Relaxed point defects in Cd4TeS3 (I-42m)

Each is one defect in a periodic cell, named by the atoms that it adds and removes. Nearby atoms may have rearranged, and its site needn't be the most stable one. Unless it was free, the lattice is the bulk crystal's, which may come from another functional.

Cd in place of one Te atom (Cd25S18Te5, charge -2), loosely relaxed in r2SCAN+rVV10:
48
Lattice="3.0122 -9.0366 -5.9863 3.0122 9.0366 -5.9863 9.0366 -3.0122 5.9863" pbc="T T T"
Cd 7.122 -0.957 -10.136
S 6.016 -3.022 -8.991
S 6.056 3.051 -8.881
Cd 7.466 -4.586 -7.596
Cd 4.602 4.75 -7.616
Cd 4.587 -1.484 -7.524
Cd 10.789 -1.414 -7.503
Cd 7.554 1.49 -7.511
S 6.108 -0.047 -6.057
S 6.115 -5.957 -5.967
Te 9.081 -3.013 -5.958
Te 2.981 -3.072 -5.92
S 12.38 -0.324 -5.851
S 5.646 6.355 -5.941
Te 9.044 3.048 -5.78
Cd 7.149 4.851 -4.574
Cd 10.834 1.181 -4.516
Cd 4.705 1.419 -4.548
Cd 7.443 -7.424 -4.395
Cd 4.659 -4.663 -4.36
Cd 10.619 -4.711 -4.353
Cd 7.395 -1.459 -4.371
Cd 13.974 -1.996 -4.129
S 3.145 0.001 -3.167
S 9.051 -0.012 -3.056
S 11.967 2.968 -3.097
S 6.012 3.064 -3.092
S 6.139 -9.003 -2.879
S 9.044 -6.099 -2.887
S 11.968 -3.091 -2.907
S 5.993 -3.021 -2.906
Cd 7.603 1.613 -1.696
Cd 10.305 4.457 -1.684
Cd 4.279 -1.606 -1.552
Cd 10.396 -1.603 -1.572
Cd 1.737 1.581 -1.615
Cd 10.469 -7.781 -1.529
Cd 7.599 -4.474 -1.527
Te 6.005 0.007 -0.065
Te 12.054 0.04 -0.057
S 8.933 2.994 -0.062
S 9.002 -3.005 0.013
Cd 10.417 1.688 1.507
Cd 10.404 -4.394 1.62
Cd 7.621 -1.565 1.602
S 5.879 -2.986 2.815
S 9.081 0.059 2.913
Cd 9.012 -2.996 5.471

Cd in place of one Te atom (Cd25S18Te5, charge -4), relaxed in r2SCAN+rVV10:
48
Lattice="3.0122 -9.0366 -5.9863 3.0122 9.0366 -5.9863 9.0366 -3.0122 5.9863" pbc="T T T"
Cd 5.795 -0.264 -11.171
S 9.083 -0.088 -8.928
S 5.969 3.098 -8.941
S 6.105 -3.212 -8.815
Cd 4.698 -1.341 -7.795
Cd 7.368 1.353 -7.726
Cd 10.644 -1.457 -7.491
Cd 4.626 4.676 -7.507
Cd 7.195 -4.973 -7.39
Te 3.084 -2.987 -6.086
S 5.693 -6.431 -5.984
Te 8.959 -3.151 -6.018
S 6.024 -0.002 -6.024
Te 8.973 2.964 -6.02
Cd 4.599 -4.718 -4.457
Cd 13.341 -1.279 -4.536
Cd 4.737 7.239 -4.511
Cd 7.356 -7.485 -4.38
Cd 10.76 -4.587 -4.408
Cd 7.466 -1.392 -4.445
Cd 4.606 1.366 -4.392
Cd 10.585 1.452 -4.323
Cd 7.44 4.535 -4.283
S 9.03 -6.001 -3.083
S 6.055 -3.062 -3.085
S 3.003 -0.011 -2.976
S 9.009 6.024 -2.976
S 11.881 -2.924 -2.859
S 8.988 0.027 -2.935
S 5.982 2.957 -2.915
Cd 10.423 -7.608 -1.659
Cd 4.482 -1.611 -1.685
Cd 11.003 4.953 -1.68
Cd 7.622 -4.453 -1.608
Cd 0.956 0.993 -1.462
Cd 7.812 1.83 -1.477
Cd 10.301 -1.601 -1.446
S 8.902 -8.851 -0.062
S 3.253 -3.121 -0.06
Te 6.067 0.087 -0.079
S 9.325 3.324 -0.087
S 8.916 -3.055 0.096
Te 12.003 0.047 0.065
Cd 10.506 -4.449 1.561
Cd 7.546 -1.531 1.638
Cd 10.382 1.752 1.639
S 9.076 -6.035 2.973
S 9.033 0.028 2.983

Cd in place of one Te atom (Cd25S18Te5, charge +1, atomic moments summing to 0.4 μB), relaxed in r2SCAN+rVV10:
48
Lattice="3.0122 -9.0366 -5.9863 3.0122 9.0366 -5.9863 9.0366 -3.0122 5.9863" pbc="T T T"
S 5.998 -3.047 -8.981
S 9.084 0.043 -8.862
S 6.05 3.018 -8.899
Cd 7.387 -4.664 -7.536
Cd 10.654 -1.456 -7.515
Cd 4.635 -1.431 -7.549
Cd 7.421 1.389 -7.47
Cd 4.582 4.634 -7.523
S 5.947 -6.1 -5.964
Te 8.992 -3.042 -5.958
S 12.126 -0.097 -5.952
Te 3.002 2.958 -5.963
S 5.998 -0.034 -5.946
Te 9.026 3.031 -5.924
S 5.891 6.123 -5.944
Cd 7.429 -7.458 -4.39
Cd 10.626 -4.682 -4.43
Cd 4.598 -4.625 -4.385
Cd 7.399 -1.422 -4.354
Cd 10.646 1.338 -4.422
Cd 4.605 1.351 -4.354
Cd 7.294 4.629 -4.428
Cd 13.391 -1.313 -4.167
Cd 4.644 7.497 -4.198
S 8.939 6.034 -3.064
S 9.031 -6.054 -2.986
S 12.054 -3.077 -3.006
S 5.991 -3.04 -2.966
S 2.96 -0.083 -2.964
S 9.042 -0.028 -2.989
S 5.984 2.99 -2.97
S 12.026 2.959 -3.002
Cd 1.715 1.711 -1.771
Cd 10.419 4.476 -1.72
Cd 10.42 -7.647 -1.567
Cd 7.62 -4.446 -1.588
Cd 10.428 -1.647 -1.59
Cd 7.682 1.637 -1.6
Cd 4.421 -1.645 -1.526
Te 12.034 -6.041 0.005
S 9.023 -3.039 -0.015
Te 6.042 0.027 -0.023
S 9.099 3.058 -0.032
Cd 12.006 5.952 0.03
Cd 7.591 -1.658 1.545
Cd 10.377 -4.46 1.57
Cd 10.409 1.587 1.56
S 8.983 -0.044 2.987

Cd in place of one Te atom (Cd25S18Te5, charge +3, atomic moments summing to 0.5 μB), relaxed in r2SCAN+rVV10:
48
Lattice="3.0122 -9.0366 -5.9863 3.0122 9.0366 -5.9863 9.0366 -3.0122 5.9863" pbc="T T T"
S 5.93 -2.96 -9.051
Cd 10.643 -1.374 -7.584
Cd 4.665 4.64 -7.565
Cd 7.447 -4.657 -7.52
Cd 7.436 1.411 -7.505
Cd 4.628 -1.403 -7.386
S 5.974 -6.03 -5.975
Te 8.99 -2.942 -6.02
Te 3.076 2.973 -6.023
S 6.05 0.025 -5.936
Cd 13.847 -4.23 -4.839
Cd 10.705 1.422 -4.463
Cd 7.433 -7.425 -4.436
Cd 4.643 -4.57 -4.376
Cd 10.444 -4.63 -4.411
Cd 4.637 1.379 -4.353
Cd 7.406 4.655 -4.446
Cd 7.424 -1.37 -4.343
Cd 13.361 -1.176 -4.239
Cd 4.821 7.32 -4.232
S 12.135 -3.091 -3.075
S 6.011 -8.981 -2.996
S 8.992 -6.054 -2.974
S 3.073 -6.026 -2.978
S 6.031 -2.986 -2.982
S 3.005 -0.034 -2.96
S 9.104 0.041 -3.031
S 6.018 3.064 -3.005
Cd 10.268 4.247 -1.899
Cd 1.813 1.785 -1.795
Cd 7.641 1.617 -1.686
Cd 10.444 -7.608 -1.606
Cd 7.617 -4.399 -1.6
Cd 4.501 -1.564 -1.554
Cd 10.413 -1.565 -1.594
S 9.079 -3.027 -0.064
S 9.089 -9.07 -0.034
Te 12.022 -6.054 0.022
Te 6.04 -5.992 0.018
S 3.002 -2.932 -0.024
Te 6.106 0.069 0.003
S 9.089 3.077 0.054
Cd 7.659 -1.667 1.496
Cd 10.448 -4.376 1.552
Cd 10.395 1.405 1.554
S 9.092 -6.01 2.988
S 6.023 -2.965 2.969
S 8.979 -0.088 3.026

Cd in place of one Te atom (Cd25S18Te5, charge -1, atomic moments summing to 0.5 μB), relaxed in r2SCAN+rVV10:
48
Lattice="3.0122 -9.0366 -5.9863 3.0122 9.0366 -5.9863 9.0366 -3.0122 5.9863" pbc="T T T"
Cd 7.125 -0.981 -10.1
S 6.006 -3.03 -8.969
S 6.073 3.066 -8.848
Cd 7.426 -4.628 -7.578
Cd 4.619 4.75 -7.564
Cd 4.582 -1.476 -7.515
Cd 10.751 -1.422 -7.485
Cd 7.55 1.491 -7.471
S 6.031 -6.041 -5.989
Te 9.041 -3.038 -5.959
S 6.085 -0.039 -6.031
Te 2.982 -3.068 -5.917
S 12.376 -0.344 -5.856
S 5.669 6.375 -5.914
Te 9.059 3.056 -5.766
Cd 7.152 4.836 -4.558
Cd 10.823 1.158 -4.522
Cd 4.689 1.415 -4.508
Cd 7.442 -7.435 -4.397
Cd 4.651 -4.664 -4.363
Cd 10.631 -4.696 -4.371
Cd 7.392 -1.451 -4.366
Cd 14.004 -1.94 -4.1
S 3.107 -0.006 -3.119
S 12.006 2.93 -3.111
S 6.012 3.063 -3.07
S 9.052 -0.012 -3.049
S 6.127 -8.994 -2.867
S 9.048 -6.091 -2.915
S 12.001 -3.083 -2.936
S 5.994 -3.03 -2.916
Cd 10.335 4.42 -1.828
Cd 1.685 1.635 -1.741
Cd 7.648 1.65 -1.689
Cd 10.416 -1.607 -1.591
Cd 10.442 -7.758 -1.508
Cd 7.607 -4.475 -1.532
Cd 4.317 -1.618 -1.536
Te 6.028 0.04 -0.079
S 9.013 3.058 -0.084
S 9.015 -3.003 0
Te 12.055 0.027 -0.045
Cd 10.434 1.69 1.5
Cd 10.4 -4.397 1.604
Cd 7.615 -1.571 1.568
S 5.883 -2.966 2.825
S 9.044 0.076 2.9
Cd 8.996 -3.02 5.482

One interstitial Cd atom (Cd65S48Te16, charge +2), relaxed in r2SCAN+rVV10:
129
Lattice="0 -12.0488 -11.9725 -12.0488 0 -11.9725 12.0488 0 -11.9725" pbc="T T T"
S -2.964 -11.966 -32.854
Cd 1.401 -10.642 -31.505
S 0.012 -12.03 -29.906
S 6.005 -12.043 -29.932
Te -2.991 -9.027 -29.912
Te 2.999 -9.043 -29.9
S 0.001 -6.035 -29.933
Cd -1.398 -10.652 -28.325
Cd 4.622 -10.656 -28.335
Cd 1.386 -7.419 -28.334
S 9.013 -12.043 -26.95
S -3 -6.043 -26.959
S 0.001 -3.03 -26.951
S 3.004 -12.043 -26.927
S 6.011 -9.05 -26.918
S -0.002 -9.037 -26.928
S 2.992 -6.032 -26.915
Cd -4.432 -10.465 -25.541
Cd 1.611 -10.429 -25.525
Cd 7.641 -10.423 -25.529
Cd -1.628 -7.664 -25.548
Cd 4.403 -7.641 -25.523
Cd 1.618 -4.402 -25.526
Te 5.981 -12.027 -23.972
S -3.015 -9.062 -23.96
Te 0.017 -6.066 -23.97
S 3.007 -9.038 -23.936
S 9.031 -9.035 -23.943
Te 6.015 -6.026 -23.947
S -3.01 -3.008 -23.892
S 3.009 -3.013 -23.943
Te -0.035 -0.031 -23.913
Cd -4.531 -4.523 -22.483
Cd -7.658 -10.456 -22.379
Cd -1.622 -10.471 -22.364
Cd 10.457 -10.378 -22.361
Cd -4.476 -7.797 -22.387
Cd 7.633 -7.629 -22.364
Cd 4.413 -4.411 -22.363
Cd 1.663 -1.591 -22.359
Cd 4.402 -10.412 -22.345
Cd 1.632 -7.645 -22.344
Cd -1.357 -4.38 -22.33
S -0.01 -9.048 -20.977
S 6.021 -9.03 -20.953
S -3.071 -6 -20.964
S 3.013 -6.024 -20.953
S 9.03 -6.028 -20.954
S -6.009 -3.06 -20.969
S 6.015 -3.015 -20.952
S -9.036 -12.032 -20.935
S -6.071 -9.059 -20.929
S -12.036 -9.028 -20.935
S -9.064 -6.062 -20.931
S 0.076 -2.963 -20.881
Cd -4.635 -10.681 -19.553
Cd 1.378 -10.663 -19.552
Cd 4.619 -7.425 -19.553
Cd 10.642 -7.414 -19.556
Cd 7.413 -4.631 -19.563
Cd 4.628 -1.403 -19.555
Cd 7.405 -10.591 -19.509
Cd -1.356 -7.492 -19.517
Cd -7.453 -7.446 -19.521
Cd 1.454 -4.64 -19.508
Cd -1.366 -1.362 -19.524
Cd -4.64 -4.62 -19.28
Te -3.052 -9.029 -17.971
Te 3 -9.046 -17.974
S -0.027 -6.012 -17.978
S 6.017 -6.027 -17.967
Te -9.033 -3.043 -17.971
Te 9.022 -3.022 -17.964
S -6.015 -0.022 -17.979
S -6.081 -6.074 -17.89
Te -2.969 -2.963 -17.913
Te 3.016 -2.987 -17.938
Cd 4.598 -10.692 -16.41
Cd -1.416 -10.649 -16.404
Cd 1.354 -7.448 -16.411
Cd 7.411 -7.426 -16.403
Cd 4.617 -4.635 -16.402
Cd 10.655 -4.628 -16.406
Cd 1.391 -1.391 -16.352
Cd 7.417 -1.388 -16.407
Cd -4.631 -7.444 -16.319
Cd -7.451 -4.626 -16.317
Cd -1.399 -4.641 -16.345
Cd -4.643 -1.392 -16.344
S -0.021 -9.052 -14.976
S 6.022 -9.068 -15.007
S -3.018 -6.025 -14.957
S 2.975 -6.022 -15.006
S -6.031 -3.011 -14.958
S -0.008 -3.013 -14.966
S 5.999 -2.993 -14.988
S -3.019 -0.001 -14.962
Cd 4.208 -7.837 -13.784
Cd 7.639 -4.401 -13.731
Cd 10.479 -1.566 -13.652
Cd 1.554 -10.489 -13.573
Cd -1.621 -7.647 -13.567
Cd -4.419 -4.412 -13.553
Cd 1.578 -4.424 -13.571
Cd -7.652 -1.617 -13.567
Cd -1.631 -1.627 -13.564
Cd 4.379 -1.619 -13.577
Te 5.921 -6.124 -12.109
S 2.974 -9.069 -11.99
Te -0.015 -6.031 -11.975
S -3.022 -3.016 -11.973
S 2.979 -3.006 -11.99
Te -6.037 -0.012 -11.974
Te -0.011 -0.005 -11.991
Cd 1.589 -7.651 -10.407
Cd 4.245 -4.471 -10.422
Cd -1.633 -4.416 -10.393
Cd -4.422 -1.629 -10.391
Cd 1.572 -1.616 -10.391
Cd 7.674 -1.349 -10.363
S -0.017 -3.021 -8.984
S -3.028 -0.011 -8.984
S 2.994 -0.001 -9.005
Cd 1.364 -4.628 -7.581
Cd -1.418 -1.411 -7.584
Cd 4.55 -1.347 -7.546
S -0.018 -0.012 -5.995
Cd 1.396 -1.411 -4.431
S 2.991 -0.015 -3.003

One S vacancy (Cd64S47Te16, charge -2), relaxed in r2SCAN+rVV10:
127
Lattice="0 -12.0488 -11.9725 -12.0488 0 -11.9725 12.0488 0 -11.9725" pbc="T T T"
Te -0.011 -12.029 -35.884
Cd 0.943 -11.074 -31.556
Te 2.777 -9.261 -30.091
S -0.007 -6.05 -29.928
Te -2.777 -9.27 -29.75
Cd 4.524 -10.625 -28.395
Cd 1.418 -7.517 -28.387
Cd -0.926 -11.087 -28.285
S -6.001 -9.032 -26.95
S 3.056 -12.024 -26.885
S 0.026 -8.999 -26.881
S -3.004 -6.04 -26.944
Cd 7.588 -10.396 -25.583
Cd 1.635 -4.443 -25.568
Cd -4.385 -10.44 -25.54
Cd 1.662 -10.394 -25.525
Cd -1.604 -7.645 -25.518
Cd 4.404 -7.634 -25.538
Te -6.025 -12.042 -23.952
Te 0.004 -12.04 -23.972
Te 6.028 -12.019 -23.946
S -3.031 -9.014 -23.912
S 3.045 -8.999 -23.875
Te 0.013 -6.014 -23.941
Te 6.016 -6.012 -23.938
Cd -7.654 -10.432 -22.371
Cd -1.597 -10.431 -22.37
Cd 10.386 -10.377 -22.357
Cd -1.6 -4.381 -22.364
Cd 4.46 -10.41 -22.31
Cd -4.43 -7.615 -22.317
Cd 1.64 -7.575 -22.316
Cd 7.625 -7.64 -22.346
Cd 4.4 -4.385 -22.35
Cd 1.635 -1.623 -22.342
S -9.014 -12.036 -20.987
S -3.015 -12.044 -20.952
S 9 -12.018 -20.989
S 0.001 -3.017 -20.979
S 3.015 -12.037 -20.947
S -6.047 -9.031 -20.94
S 0.011 -9.015 -20.949
S 6.062 -9.02 -20.868
S 9.016 -6.055 -20.892
S -9.043 -6.042 -20.94
S -3.01 -5.991 -20.946
S 3.027 -5.965 -20.877
S -6.007 -2.996 -20.943
S 5.992 -3.008 -20.892
Cd -4.645 -10.652 -19.554
Cd -1.375 -7.375 -19.556
Cd -0.966 -0.924 -19.592
Cd 1.408 -10.63 -19.542
Cd 7.52 -10.632 -19.467
Cd -7.533 -7.525 -19.473
Cd 10.612 -7.525 -19.498
Cd 4.643 -7.393 -19.504
Cd 7.404 -4.632 -19.513
Cd -4.517 -4.504 -19.486
Cd 1.425 -4.491 -19.489
Cd 4.532 -1.395 -19.509
Te -2.788 -2.763 -18.131
S -6.04 -12.034 -17.959
S -0.001 -12.04 -17.958
Te -3.009 -9.017 -17.986
S -6.026 -6.01 -18.041
S 0.004 -5.982 -17.961
Te 3.014 -9.025 -17.93
S 6.03 -6.013 -17.887
Te 9.036 -3.009 -17.934
S -6.015 -0.002 -17.946
Te 2.799 -2.754 -17.792
Cd 4.645 -10.66 -16.358
Cd -1.406 -10.626 -16.378
Cd 7.534 -7.52 -16.444
Cd -4.646 -7.388 -16.423
Cd 1.382 -7.379 -16.372
Cd -7.406 -4.639 -16.416
Cd 10.671 -4.647 -16.368
Cd -1.425 -4.507 -16.432
Cd 4.527 -4.506 -16.443
Cd -4.534 -1.425 -16.41
Cd 7.403 -1.37 -16.371
Cd 0.972 -0.939 -16.317
S -3.018 -12.026 -14.967
S -6.066 -9.001 -15.038
S -0.01 -9.012 -14.968
S -9.023 -6.051 -15.026
S -3.033 -5.966 -15.036
S 3.014 -5.99 -14.979
S -12.044 -3.01 -14.963
S -5.999 -3.025 -15.02
S 6.013 -2.998 -14.973
S -0.01 -3.03 -14.936
S -3.036 -0.012 -14.934
Cd -1.641 -7.575 -13.606
Cd 4.433 -7.611 -13.609
Cd -4.41 -4.4 -13.558
Cd 1.608 -4.381 -13.564
Cd 7.63 -4.419 -13.602
Cd -7.602 -1.625 -13.589
Cd -1.64 -1.638 -13.574
Cd 10.445 -1.59 -13.551
Cd 1.595 -10.429 -13.548
Cd 4.409 -1.604 -13.543
S -3.048 -8.99 -12.032
S 3.031 -9.005 -12.009
Te -0.01 -6.013 -11.98
Te 6.027 -6.014 -11.974
S -9.026 -3.017 -12.014
S 9.021 -3.016 -12.001
S -3.033 -3.026 -11.922
S 3.03 -3.024 -11.938
Cd 1.603 -7.641 -10.402
Cd -1.636 -4.452 -10.355
Cd -4.452 -1.616 -10.361
Cd 1.602 -1.602 -10.395
Cd 7.652 -1.589 -10.395
Cd 4.426 -4.425 -10.34
S -0.018 -8.992 -9.024
S -0.011 -3.016 -8.977
Cd 1.369 -4.658 -7.58
Cd -1.409 -1.401 -7.572
Cd 4.642 -1.38 -7.575
Te 3.005 -3.014 -6.011
Cd 1.406 -1.4 -4.404
S 3.009 0.001 -2.987

One Cd vacancy (Cd63S48Te16, charge -2), loosely relaxed in r2SCAN+rVV10:
127
Lattice="0 -12.0488 -11.9725 -12.0488 0 -11.9725 12.0488 0 -11.9725" pbc="T T T"
Te 0.002 -12.045 -35.878
S -2.981 -12.032 -32.922
S 2.956 -12.009 -32.825
S 0.037 -9.094 -32.823
Te 2.717 -9.334 -30.268
S 0.141 -11.912 -29.976
Te -2.982 -9.029 -29.923
S -0.004 -6.045 -29.939
Cd 4.467 -10.539 -28.531
Cd 1.516 -7.581 -28.533
Cd -1.333 -10.718 -28.401
S -3.017 -12.044 -26.951
S 5.978 -9.067 -27.01
S 0.006 -9.025 -26.97
Cd 1.615 -10.437 -25.598
Cd 7.602 -10.426 -25.575
Cd 4.393 -7.656 -25.595
Cd -1.588 -7.648 -25.565
Cd 1.625 -4.446 -25.576
Cd -4.409 -10.438 -25.54
Te 0.004 -12.046 -23.965
S 9.025 -9.059 -23.976
S -3.011 -9.021 -23.954
S 3.006 -9.043 -23.966
Te 6.004 -6.044 -23.981
Te -6.047 -12.023 -23.942
S -9.042 -9.037 -23.916
Te -0.009 -6.013 -23.946
S -3.008 -3.007 -23.94
Cd -1.62 -10.438 -22.379
Cd 4.416 -10.431 -22.38
Cd 1.619 -7.632 -22.38
Cd 7.643 -7.644 -22.391
Cd 4.406 -4.404 -22.392
Cd -7.722 -10.494 -22.268
Cd 10.503 -10.342 -22.299
Cd -4.431 -7.649 -22.344
Cd -1.59 -4.371 -22.332
Cd 1.707 -1.543 -22.3
S -6.039 -9.029 -20.953
S 0 -9.036 -20.963
S 6.029 -9.037 -20.96
S -9.032 -6.041 -20.953
S -3.01 -6.017 -20.963
S 3.012 -6.018 -20.962
S 0.017 -2.977 -20.95
Cd -4.668 -10.661 -19.567
Cd 1.396 -10.652 -19.557
Cd 10.684 -7.454 -19.627
Cd -1.401 -7.413 -19.555
Cd 4.631 -7.416 -19.561
Cd 7.418 -4.63 -19.555
Cd 4.598 -1.359 -19.63
Cd 7.468 -10.636 -19.542
Cd -4.636 -4.636 -19.536
Cd 1.415 -4.577 -19.544
Cd -1.25 -1.249 -19.496
Cd -7.563 -7.563 -19.425
S 6.03 -12.044 -17.967
Te -3.017 -9.046 -17.98
Te 3.011 -9.035 -17.964
S -6.058 -6.057 -17.987
S 0.005 -6.015 -17.969
S 6.022 -6.027 -17.958
Te -2.976 -2.975 -18.025
Te 3.023 -2.978 -17.954
Te 9.031 -3.019 -17.951
S 6.006 -0.003 -17.967
Cd 4.631 -10.656 -16.371
Cd -1.405 -10.647 -16.375
Cd -4.651 -7.433 -16.394
Cd 1.391 -7.414 -16.372
Cd 7.432 -7.435 -16.382
Cd 10.672 -4.654 -16.39
Cd -7.431 -4.648 -16.393
Cd -1.419 -4.602 -16.401
Cd 4.613 -4.616 -16.383
Cd -4.599 -1.415 -16.4
Cd 7.397 -1.378 -16.391
Cd 1.327 -1.342 -16.427
S 3.009 -12.045 -14.963
S 0.001 -9.038 -14.964
S 6.013 -9.031 -14.961
S -9.064 -6.069 -15.037
S -3.023 -6.029 -14.994
S 3.016 -6.034 -14.96
S 9.036 -6.019 -14.964
S -6.03 -3.018 -14.993
S 0.001 -3.02 -14.977
S 6.03 -3.013 -14.965
S 3.022 0.001 -14.997
Cd -1.623 -7.63 -13.561
Cd -4.422 -4.419 -13.583
Cd 1.608 -4.412 -13.564
Cd 7.647 -4.401 -13.56
Cd -7.628 -1.617 -13.559
Cd -1.616 -1.614 -13.589
Cd 4.4 -1.592 -13.592
Cd 1.607 -10.439 -13.519
Cd 4.39 -7.657 -13.532
Cd 10.453 -1.597 -13.549
Te 0.016 -6.045 -11.97
Te 6.028 -6.021 -11.978
S -9.058 -3.02 -12.004
S -3.02 -3.016 -11.996
S 3.026 -3.013 -11.98
Te 6.035 -0.01 -11.974
Cd -1.617 -4.427 -10.415
Cd 4.398 -4.433 -10.37
Cd -4.43 -1.611 -10.416
Cd 1.61 -1.622 -10.405
Cd 7.675 -1.592 -10.358
Cd 1.545 -7.719 -10.295
S -3.033 -6.018 -8.999
S -6.018 -3.031 -8.999
S -0.007 -3.019 -8.993
S 6.029 -3.011 -8.988
S -3.018 -0.005 -8.994
S 3.012 -0.001 -8.991
Cd 1.385 -4.671 -7.595
Cd -1.413 -1.412 -7.586
Cd 4.633 -1.403 -7.58
Te 3 -3.018 -6.006
S -0.006 -0.005 -5.995
Cd 1.402 -1.404 -4.402
S -0.003 -3.016 -3.002
S -3.016 -0.003 -3.001
